Relaxed structures from a DFT study of the N vacancy at the threading mixed (a+c) dislocation in AlN (P63mc)

They can include metastable forms and reference structures, such as a clean host or a free molecule. Learned potentials proposed many of the starting structures, and made any amorphous part.

The defect in the dipole's cell (Al336N335, charge -2, net moment 1 μB), relaxed in r2SCAN:
671
Lattice="18.421 -18.8895 1.8583 18.7425 18.8895 -2.6399 0 0 9.9566" pbc="T T T"
N 21.332 8.975 -1.512
N 22.919 11.645 -1.524
N 16.735 11.738 -1.456
Al 27.515 7.22 -1.363
N 19.858 11.691 -1.403
N 21.606 14.368 -1.252
Al 25.958 9.846 -1.244
Al 13.492 9.977 -1.194
N 18.556 14.416 -1.191
N 15.503 14.463 -1.196
Al 24.459 7.193 -1.059
Al 26.12 4.558 -1.024
Al 15.11 7.222 -1.013
Al 22.896 9.863 -0.98
Al 24.487 12.517 -0.997
Al 18.266 7.217 -0.884
Al 21.383 7.196 -0.901
Al 16.664 9.923 -0.939
Al 19.802 9.891 -0.877
Al 15.166 12.644 -0.892
N 20.418 17.097 -0.938
N 17.343 17.166 -0.898
Al 27.913 2.005 -0.79
Al 16.832 4.524 -0.803
Al 19.964 4.519 -0.77
Al 23.059 4.511 -0.837
Al 18.325 12.599 -0.764
Al 21.432 12.564 -0.798
Al 31.39 1.186 -0.674
Al 24.844 1.837 -0.68
Al 34.512 1.035 -0.608
Al 18.67 1.823 -0.584
Al 21.759 1.817 -0.609
Al 29.574 -0.555 -0.524
Al 17.065 15.337 -0.498
Al 20.128 15.281 -0.533
Al 26.634 -0.821 -0.429
N 31.819 4.629 -0.298
Al 18.932 18.01 -0.23
Al 9.446 0.487 -0.111
Al 33.392 3.695 -0.103
Al 28.576 -3.518 -0.03
N 7.083 4.415 -0.024
Al 6.559 0.778 0.051
Al 3.503 0.864 0.077
Al 13.161 -3.68 0.23
N 8.825 7.089 0.275
Al 30.316 -6.099 0.375
Al 5.428 3.533 0.387
N 29.052 4.579 0.402
N 10.393 9.891 0.394
N 10.368 4.273 0.457
N 27.476 7.208 0.517
Al 8.617 3.435 0.585
N 11.965 7.116 0.625
N 25.919 9.856 0.642
Al 11.762 -6.365 0.711
N 8.748 -4.652 0.655
Al 7.188 6.203 0.684
N 13.52 9.951 0.728
N 7.193 -7.289 0.812
Al 30.601 3.723 0.841
N 24.44 7.189 0.829
N 26.095 4.528 0.861
N 15.13 7.202 0.901
N 22.871 9.875 0.913
N 24.433 12.548 0.891
Al 10.262 -9.019 1.006
N 32.729 -1.469 1.023
N 13.679 4.417 0.953
Al 10.361 6.124 1.016
Al 29.053 6.348 0.955
N 18.278 7.21 1.021
N 21.382 7.193 0.996
N 16.674 9.93 0.97
N 19.794 9.901 1.023
N 15.16 12.666 1.013
Al 10.296 -3.831 1.051
Al 32.48 -3.323 1.092
N 27.93 1.924 1.101
N 16.855 4.501 1.105
N 19.98 4.505 1.131
N 23.062 4.497 1.056
Al 27.491 8.977 1.073
N 18.301 12.621 1.14
N 21.393 12.589 1.099
Al 8.76 -6.404 1.221
N 5.854 -4.585 1.184
N 31.359 1.444 1.213
N 24.859 1.811 1.217
Al 11.934 8.98 1.153
N 29.577 -0.592 1.341
N 34.497 1.075 1.303
N 12.513 1.614 1.329
N 15.602 1.764 1.309
N 18.692 1.804 1.318
N 21.779 1.8 1.29
Al 26.007 6.319 1.339
Al 13.498 11.799 1.313
Al 27.667 3.716 1.443
Al 13.555 6.267 1.401
Al 15.071 9.039 1.446
Al 24.427 8.968 1.395
N 20.047 15.319 1.364
N 16.939 15.368 1.392
N 7.786 -1.956 1.481
N 20.499 -0.906 1.519
N 23.578 -0.903 1.491
N 26.648 -0.854 1.465
Al 12.164 3.439 1.538
N 4.739 -1.84 1.617
N 11.272 -1.355 1.608
N 14.322 -1 1.644
N 17.416 -0.917 1.565
Al 24.632 3.618 1.647
Al 16.713 6.323 1.592
Al 19.845 6.312 1.639
Al 22.943 6.296 1.557
Al 18.226 9.018 1.59
Al 21.345 8.985 1.57
Al 22.93 11.644 1.564
Al 16.693 11.736 1.622
N 22.315 -14.393 1.714
N 19.203 -14.338 1.742
Al 7.415 -3.74 1.74
N 19.217 -3.612 1.744
N 22.302 -3.619 1.706
N 25.415 -3.599 1.738
Al 34.325 -0.755 1.708
N 9.429 0.553 1.746
Al 15.317 3.586 1.711
Al 19.841 11.687 1.675
N 18.865 18.052 1.667
Al 31.335 -0.525 1.817
Al 18.448 3.618 1.772
Al 21.554 3.609 1.751
N 33.367 3.797 1.775
Al 21.569 14.352 1.832
Al 15.237 14.477 1.753
N 16.143 -14.274 1.91
N 20.923 -11.691 1.872
N 24.065 -11.744 1.917
N 22.532 -9.027 1.917
N 20.917 -6.32 1.86
N 24.035 -6.331 1.875
N 16.156 -3.635 1.863
N 28.599 -3.508 1.872
N 6.567 0.821 1.945
Al 23.356 0.91 1.924
Al 26.453 0.97 1.859
Al 29.509 1.266 1.902
Al 18.468 14.395 1.879
Al 18.846 -17.973 1.974
N 17.829 -11.65 1.984
N 19.419 -8.996 1.957
N 25.674 -9.044 2.017
N 17.83 -6.31 1.96
N 27.183 -6.288 2.011
Al 4.433 -3.65 2.003
Al 14.122 0.831 2.016
N 3.516 0.894 1.978
Al 17.184 0.9 1.987
Al 20.267 0.907 1.966
N 16.339 -8.987 2.143
N 13.138 -3.773 2.099
Al 28.267 -1.687 2.137
Al 33.017 2.019 2.059
Al 20.373 17.073 2.137
Al 20.729 -15.302 2.226
N 14.774 -6.35 2.193
Al 18.991 -1.801 2.2
Al 22.073 -1.804 2.161
Al 25.165 -1.779 2.152
Al 11.182 0.521 2.178
Al 17.291 17.129 2.187
Al 17.663 -15.251 2.32
N 14.766 -11.628 2.278
N 30.393 -6.177 2.3
Al 15.917 -1.826 2.284
Al 9.42 -1.355 2.288
Al 6.344 -1.014 2.29
N 5.446 3.57 2.295
Al 22.467 -12.624 2.422
Al 20.782 -4.51 2.36
Al 23.889 -4.508 2.358
Al 12.848 -1.985 2.413
Al 3.261 -0.929 2.359
Al 19.37 -12.585 2.461
Al 20.973 -9.908 2.506
Al 24.091 -9.939 2.533
N 13.273 -8.998 2.467
Al 19.389 -7.203 2.519
Al 22.485 -7.219 2.471
Al 25.624 -7.211 2.549
Al 17.717 -4.506 2.45
Al 27.051 -4.443 2.454
N 8.632 3.459 2.476
Al 17.895 -9.884 2.628
N 11.724 -6.387 2.584
Al 8.197 1.616 2.646
N 30.456 3.669 2.619
N 7.208 6.221 2.593
Al 16.318 -12.545 2.667
N 11.733 -11.62 2.709
Al 27.237 -9.956 2.708
Al 16.336 -7.207 2.7
Al 14.701 -4.556 2.659
Al 5.115 1.74 2.663
Al 2.03 1.796 2.681
Al 28.79 -7.131 2.766
N 10.167 -3.713 2.827
N 28.981 6.297 2.842
Al 14.841 -9.871 2.901
N 10.215 -9.021 2.885
Al 30.331 -4.347 2.907
Al 31.972 4.616 2.88
N 10.417 6.128 2.94
Al 13.298 -7.232 3.023
N 32.15 -3.445 2.953
Al 7.092 4.376 3.042
N 27.436 8.935 2.958
Al 13.292 -12.521 3.068
N 8.696 -6.385 3.098
Al 11.713 -4.61 3.131
N 11.973 8.958 3.072
N 25.946 6.283 3.226
N 13.535 11.808 3.231
Al 11.796 -9.874 3.299
N 27.561 3.647 3.318
N 13.588 6.249 3.311
Al 8.796 7.077 3.336
N 24.386 8.945 3.285
N 12.138 3.454 3.425
N 15.096 9.034 3.358
Al 10.27 -7.266 3.472
N 24.563 3.58 3.54
Al 10.415 4.302 3.548
N 16.713 6.309 3.498
N 19.823 6.296 3.54
N 22.901 6.271 3.453
N 18.228 9.019 3.494
N 21.327 8.977 3.466
Al 10.355 9.882 3.462
N 22.913 11.645 3.454
N 16.716 11.761 3.53
N 7.295 -3.662 3.602
N 34.229 -0.764 3.586
N 15.3 3.565 3.617
Al 29.152 4.553 3.571
Al 27.51 7.194 3.611
N 19.848 11.698 3.575
N 31.324 -0.506 3.681
N 18.417 3.594 3.676
N 21.506 3.58 3.651
Al 11.948 7.134 3.687
Al 25.956 9.83 3.736
N 21.59 14.372 3.725
N 15.329 14.553 3.705
Al 8.841 -4.642 3.777
N 23.301 0.875 3.825
N 26.387 0.93 3.759
N 29.448 1.211 3.762
Al 13.49 9.974 3.795
N 18.512 14.427 3.775
N 18.854 -17.944 3.879
Al 7.24 -7.276 3.915
N 4.347 -3.606 3.894
N 14.102 0.795 3.908
N 17.153 0.868 3.886
N 20.224 0.875 3.866
N 32.996 2.057 3.932
Al 24.451 7.189 3.921
N 28.209 -1.719 4.034
N 11.17 0.507 4.046
Al 13.65 4.458 4.014
Al 26.085 4.551 3.961
Al 15.108 7.221 3.965
Al 16.655 9.936 4.037
Al 22.892 9.862 3.997
Al 24.486 12.511 3.977
N 20.399 17.105 4.037
N 20.741 -15.275 4.129
N 18.951 -1.835 4.098
N 22.027 -1.836 4.062
N 25.113 -1.811 4.052
Al 32.617 -1.688 4.101
N 9.312 -1.24 4.138
Al 23.044 4.51 4.142
Al 18.262 7.221 4.094
Al 21.377 7.197 4.077
Al 19.797 9.896 4.099
Al 15.141 12.699 4.062
N 17.312 17.189 4.086
N 17.664 -15.222 4.214
N 15.884 -1.866 4.178
N 6.263 -0.957 4.188
Al 27.863 1.972 4.219
Al 16.829 4.523 4.175
Al 19.958 4.52 4.209
Al 18.317 12.609 4.217
Al 21.428 12.566 4.18
N 22.473 -12.603 4.324
Al 5.86 -4.602 4.285
N 17.674 -4.537 4.342
N 20.74 -4.536 4.258
N 23.832 -4.537 4.26
N 26.934 -4.486 4.35
N 12.847 -2.047 4.288
N 3.19 -0.881 4.257
Al 31.302 1.333 4.299
Al 24.824 1.833 4.297
N 19.365 -12.566 4.356
N 20.96 -9.904 4.405
N 24.091 -9.939 4.439
N 19.359 -7.216 4.414
N 22.462 -7.233 4.373
Al 29.586 -0.58 4.424
Al 34.452 0.986 4.368
Al 12.492 1.648 4.405
Al 15.579 1.794 4.389
Al 18.666 1.823 4.395
Al 21.751 1.816 4.369
Al 20.111 15.287 4.439
Al 17.016 15.354 4.449
N 16.303 -12.52 4.549
N 17.871 -9.88 4.519
N 25.606 -7.236 4.458
N 14.65 -4.599 4.542
Al 26.623 -0.83 4.538
N 8.134 1.701 4.534
Al 17.373 -17.028 4.611
N 27.247 -9.984 4.623
N 16.294 -7.224 4.587
N 29.958 -4.506 4.649
Al 7.738 -2.027 4.596
Al 17.395 -0.894 4.641
Al 20.475 -0.889 4.596
Al 23.552 -0.886 4.569
N 1.977 1.838 4.58
N 5.064 1.791 4.56
N 28.763 -7.222 4.678
Al 4.699 -1.871 4.702
Al 14.297 -0.966 4.711
N 31.893 4.708 4.731
Al 19.242 -14.375 4.826
Al 22.339 -14.424 4.789
N 14.807 -9.878 4.784
Al 19.199 -3.596 4.823
Al 22.272 -3.606 4.782
Al 25.358 -3.586 4.809
Al 11.166 -1.366 4.787
Al 18.916 18.016 4.754
N 13.258 -12.513 4.942
N 13.249 -7.282 4.906
Al 20.909 -6.309 4.938
Al 24.016 -6.32 4.947
Al 16.15 -3.608 4.949
Al 28.472 -3.536 4.933
Al 9.452 0.493 4.883
Al 33.41 3.712 4.919
Al 16.2 -14.316 4.992
Al 24.063 -11.756 4.986
Al 20.94 -11.705 4.951
Al 19.431 -8.994 5.039
Al 22.528 -9.026 4.991
Al 17.833 -6.296 5.044
N 11.67 -4.75 4.979
Al 6.56 0.783 5.028
N 7.082 4.42 4.956
Al 17.868 -11.664 5.073
Al 25.657 -9.044 5.083
Al 27.154 -6.272 5.069
Al 3.495 0.863 5.056
N 11.747 -9.913 5.18
Al 16.366 -8.981 5.231
Al 13.15 -3.706 5.218
Al 14.786 -6.33 5.284
N 8.824 7.089 5.254
Al 14.828 -11.638 5.362
N 10.208 -7.327 5.35
Al 30.271 -6.159 5.386
Al 5.427 3.534 5.367
N 10.371 4.282 5.441
N 10.385 9.888 5.378
N 29.082 4.541 5.461
N 27.476 7.2 5.492
Al 13.317 -9.012 5.567
N 8.729 -4.717 5.624
Al 8.616 3.437 5.568
N 11.968 7.125 5.605
N 25.922 9.853 5.621
Al 11.773 -6.424 5.709
Al 7.187 6.204 5.664
N 13.525 9.976 5.713
Al 11.797 -11.653 5.813
N 7.188 -7.309 5.796
N 26.084 4.526 5.844
N 24.441 7.187 5.809
Al 10.297 -3.819 5.879
Al 30.688 3.754 5.88
N 13.685 4.432 5.929
Al 29.06 6.346 5.918
N 15.131 7.212 5.879
N 16.677 9.934 5.944
N 22.874 9.871 5.89
N 24.437 12.544 5.866
Al 10.262 -9.053 5.984
N 32.681 -1.589 5.996
N 23.057 4.497 6.037
Al 10.362 6.132 5.996
N 18.278 7.212 5.998
N 21.382 7.191 5.974
Al 27.493 8.973 6.049
N 19.799 9.896 6
N 15.196 12.732 5.982
N 27.921 1.887 6.107
N 31.169 1.918 6.11
N 16.855 4.505 6.083
N 19.978 4.506 6.11
Al 11.938 8.992 6.131
N 18.325 12.618 6.121
N 21.404 12.586 6.077
Al 8.763 -6.434 6.205
N 5.847 -4.589 6.163
N 24.849 1.812 6.197
N 29.575 -0.628 6.309
N 34.43 1.083 6.265
N 12.51 1.644 6.3
N 15.602 1.773 6.291
N 18.691 1.807 6.297
N 21.774 1.801 6.269
Al 26.009 6.317 6.318
Al 13.509 11.852 6.284
N 20.113 15.323 6.336
N 17.121 15.377 6.345
N 26.611 -0.849 6.436
Al 27.651 3.688 6.393
Al 13.558 6.276 6.378
Al 15.072 9.049 6.424
Al 24.43 8.967 6.373
N 17.313 -16.998 6.506
N 7.804 -1.978 6.473
N 17.427 -0.913 6.541
N 20.497 -0.904 6.497
N 23.565 -0.902 6.469
Al 12.166 3.458 6.502
Al 22.943 6.296 6.536
Al 21.349 8.982 6.548
Al 22.939 11.639 6.541
Al 32.454 -3.384 6.616
N 4.734 -1.84 6.599
N 14.363 -0.987 6.609
Al 24.625 3.618 6.626
Al 16.713 6.327 6.57
Al 19.845 6.313 6.617
Al 18.228 9.018 6.567
Al 16.707 11.735 6.588
N 18.913 18.063 6.649
N 22.312 -14.394 6.693
N 19.199 -14.344 6.721
Al 7.433 -3.768 6.706
N 19.214 -3.611 6.722
N 22.288 -3.619 6.685
N 25.37 -3.602 6.717
N 11.375 -1.222 6.688
Al 34.25 -0.756 6.658
N 9.415 0.525 6.741
Al 15.316 3.592 6.688
Al 21.55 3.609 6.731
Al 19.856 11.676 6.653
N 20.914 -6.321 6.839
N 16.159 -3.631 6.843
N 28.435 -3.496 6.828
Al 26.44 0.967 6.841
Al 29.559 1.176 6.817
Al 18.446 3.62 6.75
N 33.368 3.808 6.805
Al 21.608 14.347 6.809
N 16.146 -14.273 6.879
N 20.921 -11.693 6.851
N 24.063 -11.745 6.895
N 19.419 -8.996 6.936
N 22.529 -9.03 6.895
N 17.829 -6.307 6.938
N 24.025 -6.334 6.854
N 6.555 0.819 6.916
Al 20.264 0.908 6.944
Al 23.35 0.91 6.903
Al 18.571 14.388 6.859
Al 15.539 14.49 6.873
Al 18.827 -17.982 6.958
N 17.831 -11.648 6.964
N 25.67 -9.049 6.994
N 27.163 -6.292 6.987
Al 4.431 -3.651 6.979
Al 31.095 -1.367 6.975
Al 14.114 0.838 6.979
N 3.504 0.895 6.954
Al 17.182 0.902 6.963
Al 32.944 2.029 7.003
N 16.34 -8.977 7.12
N 13.143 -3.744 7.086
Al 22.066 -1.805 7.14
Al 25.141 -1.782 7.13
Al 28.19 -1.682 7.103
Al 17.346 17.139 7.143
Al 20.408 17.072 7.114
Al 20.725 -15.305 7.205
N 14.774 -11.6 7.246
N 14.769 -6.342 7.169
Al 18.993 -1.8 7.177
Al 11.164 0.564 7.158
Al 17.654 -15.263 7.292
N 30.341 -6.179 7.296
Al 20.775 -4.511 7.339
Al 23.864 -4.513 7.34
Al 15.933 -1.819 7.258
Al 9.553 -1.578 7.295
Al 6.366 -1.023 7.251
Al 3.258 -0.928 7.335
N 5.443 3.569 7.274
Al 19.368 -12.588 7.439
Al 22.465 -12.625 7.4
Al 22.479 -7.223 7.449
Al 17.716 -4.505 7.428
Al 26.979 -4.455 7.44
Al 12.905 -1.946 7.379
Al 20.97 -9.91 7.484
Al 24.088 -9.941 7.511
N 13.268 -8.982 7.451
Al 19.387 -7.203 7.497
Al 25.613 -7.218 7.523
N 8.632 3.455 7.46
Al 16.315 -12.539 7.637
Al 17.894 -9.881 7.605
N 11.714 -6.357 7.587
Al 14.699 -4.547 7.632
Al 30.155 -4.24 7.631
Al 8.191 1.6 7.606
Al 5.11 1.736 7.639
N 7.21 6.224 7.573
N 11.732 -11.611 7.688
Al 27.233 -9.958 7.689
Al 16.333 -7.199 7.675
Al 28.77 -7.139 7.75
N 10.137 -3.647 7.712
Al 2.02 1.797 7.658
Al 31.916 4.685 7.802
N 28.997 6.355 7.798
Al 14.844 -9.853 7.879
N 10.21 -9.016 7.863
N 10.417 6.133 7.918
N 27.442 8.956 7.935
Al 13.293 -7.211 8.006
Al 7.092 4.375 8.018
N 11.975 8.967 8.047
Al 13.31 -12.478 8.054
N 8.703 -6.37 8.085
Al 11.679 -4.545 8.06
N 25.962 6.291 8.206
N 13.56 11.818 8.198
Al 11.793 -9.864 8.274
N 27.622 3.671 8.254
N 13.59 6.256 8.29
Al 8.799 7.083 8.315
N 15.1 9.035 8.336
N 24.393 8.95 8.263
Al 10.268 -7.261 8.449
N 32.733 -3.165 8.441
N 12.145 3.471 8.397
N 22.91 6.272 8.431
Al 10.365 9.903 8.44
N 34.352 -0.648 8.544
N 24.591 3.586 8.52
Al 10.413 4.302 8.521
Al 29.171 4.644 8.499
N 16.716 6.31 8.477
N 19.828 6.294 8.518
N 18.235 9.011 8.471
N 7.312 -3.671 8.579
N 15.301 3.572 8.596
N 21.517 3.581 8.631
Al 8.875 -4.617 8.743
N 31.307 -0.595 8.655
N 26.426 0.948 8.742
N 29.557 1.31 8.717
N 18.422 3.595 8.655
Al 11.947 7.139 8.663
N 20.23 0.877 8.845
N 23.317 0.88 8.804
N 18.831 -17.938 8.859
Al 7.245 -7.274 8.887
N 4.374 -3.607 8.87
N 14.097 0.806 8.878
N 17.155 0.87 8.863
N 32.987 2.031 8.89
N 22.035 -1.833 9.041
N 25.128 -1.803 9.033
N 28.221 -1.689 9.001
N 11.146 0.595 9.038
Al 13.652 4.468 8.991
N 20.735 -15.273 9.107
N 18.956 -1.833 9.077
Al 32.815 -1.505 9.113
N 17.65 -15.217 9.186
N 20.748 -4.533 9.238
N 23.855 -4.531 9.245
N 15.892 -1.859 9.157
N 9.427 -1.357 9.194
N 6.295 -0.959 9.154
N 3.217 -0.879 9.234
N 19.364 -12.566 9.335
N 22.473 -12.602 9.302
Al 5.878 -4.607 9.258
N 17.677 -4.534 9.321
N 12.877 -2.016 9.26
N 20.962 -9.903 9.383
N 24.093 -9.936 9.418
N 19.361 -7.213 9.393
N 22.466 -7.23 9.352
N 25.614 -7.229 9.436
N 27 -4.471 9.352
Al 12.505 1.693 9.377
Al 15.581 1.798 9.361
N 16.3 -12.508 9.525
N 17.872 -9.874 9.496
N 14.646 -4.588 9.516
Al 23.561 -0.884 9.55
N 8.126 1.676 9.497
N 5.069 1.788 9.539
Al 17.337 -17.026 9.577
N 27.253 -9.971 9.604
N 16.294 -7.214 9.564
N 30.168 -4.372 9.564
Al 7.755 -2.038 9.557
Al 17.403 -0.89 9.621
Al 20.481 -0.888 9.576
N 1.991 1.843 9.557
N 28.785 -7.177 9.664
Al 4.725 -1.871 9.671
Al 11.279 -1.195 9.676
Al 14.322 -0.948 9.697
Al 19.235 -14.376 9.801
Al 22.337 -14.424 9.767
N 14.808 -9.852 9.764
Al 19.204 -3.594 9.803
Al 22.284 -3.603 9.762
Al 25.392 -3.58 9.795
N 13.266 -12.44 9.934
Al 20.94 -11.705 9.929
N 13.239 -7.238 9.887
Al 20.912 -6.308 9.917
Al 24.021 -6.317 9.927
N 11.602 -4.628 9.944
Al 16.153 -3.604 9.927
Al 16.202 -14.301 9.985
Al 24.064 -11.755 9.965
Al 17.87 -11.66 10.049
Al 19.433 -8.992 10.017
Al 22.53 -9.024 9.97
Al 17.836 -6.292 10.022
Al 25.659 -9.039 10.064
Al 27.16 -6.268 10.059
N 11.744 -9.868 10.153
Al 16.372 -8.97 10.211
N 10.206 -7.289 10.325
Al 14.792 -6.316 10.266
Al 14.844 -11.61 10.351
Al 13.316 -8.979 10.542
Al 11.804 -11.596 10.79
N 17.343 -16.966 11.477
